Relaxed crystal structures

La4CO3 (Cmmm), relaxed in r2SCAN+rVV10:
{"group": "Cmmm", "cell": {"a": 7.374, "b": 10.425, "c": 3.721}, "sites": [["La", "4g", 0.2497, 0, 0], ["La", "4j", 0, 0.2515, 0.5], ["C", "2c", 0.5, 0, 0.5], ["O", "2d", 0, 0, 0.5], ["O", "4e", 0.25, 0.25, 0]]}

La2BiO2 (I4/mmm), relaxed in r2SCAN+rVV10:
{"group": "I4/mmm", "cell": {"a": 4.061, "c": 14.138}, "sites": [["La", "4e", 0, 0, 0.336], ["Bi", "2a", 0, 0, 0], ["O", "4d", 0, 0.5, 0.25]]}

La2AuP2O (C2/m), relaxed in r2SCAN+rVV10:
{"group": "C2/m", "cell": {"a": 15.398, "b": 4.273, "c": 10.059, "beta": 130.72}, "sites": [["La", "4i", 0.132, 0, 0.4521], ["La", "4i", 0.1732, 0, 0.1137], ["Au", "4i", 0.413, 0, 0.2029], ["P", "4i", 0.146, 0, 0.7677], ["P", "4i", 0.4534, 0, 0.8575], ["O", "4i", 0.277, 0, 0.4244]]}

La2PbHO (I-4m2), relaxed in r2SCAN+rVV10:
{"group": "I-4m2", "cell": {"a": 3.968, "c": 13.92}, "sites": [["La", "4e", 0, 0, 0.3468], ["Pb", "2a", 0, 0, 0], ["O", "2c", 0, 0.5, 0.25], ["H", "2d", 0, 0.5, 0.75]]}

La10Si8O3 (P6/mmm), relaxed in r2SCAN+rVV10:
{"group": "P6/mmm", "cell": {"a": 10.938, "c": 4.669}, "sites": [["La", "1a", 0, 0, 0], ["La", "3g", 0.5, 0, 0.5], ["La", "6l", 0.2098, 0.4196, 0], ["Si", "2d", "1/3", "2/3", 0.5], ["Si", "6k", 0.2175, 0, 0.5], ["O", "3f", 0.5, 0, 0]]}

La4Bi2O (I4/mmm), relaxed in r2SCAN+rVV10:
{"group": "I4/mmm", "cell": {"a": 4.799, "c": 18.054}, "sites": [["La", "4c", 0, 0.5, 0], ["La", "4e", 0, 0, 0.1762], ["Bi", "4e", 0, 0, 0.3607], ["O", "2a", 0, 0, 0]]}

La10Sn4O3 (I4/mmm), relaxed in r2SCAN+rVV10:
{"group": "I4/mmm", "cell": {"a": 4.985, "c": 37.082}, "sites": [["La", "4c", 0, 0.5, 0], ["La", "4e", 0, 0, 0.0683], ["La", "4e", 0, 0, 0.2125], ["La", "8g", 0, 0.5, 0.1357], ["Sn", "4e", 0, 0, 0.301], ["Sn", "4e", 0, 0, 0.4318], ["O", "2a", 0, 0, 0], ["O", "4e", 0, 0, 0.1391]]}

LaC (I4/mmm), relaxed in r2SCAN+rVV10:
{"group": "I4/mmm", "cell": {"a": 3.764, "c": 5.708}, "sites": [["La", "2a", 0, 0, 0], ["C", "2b", 0, 0, 0.5]]}
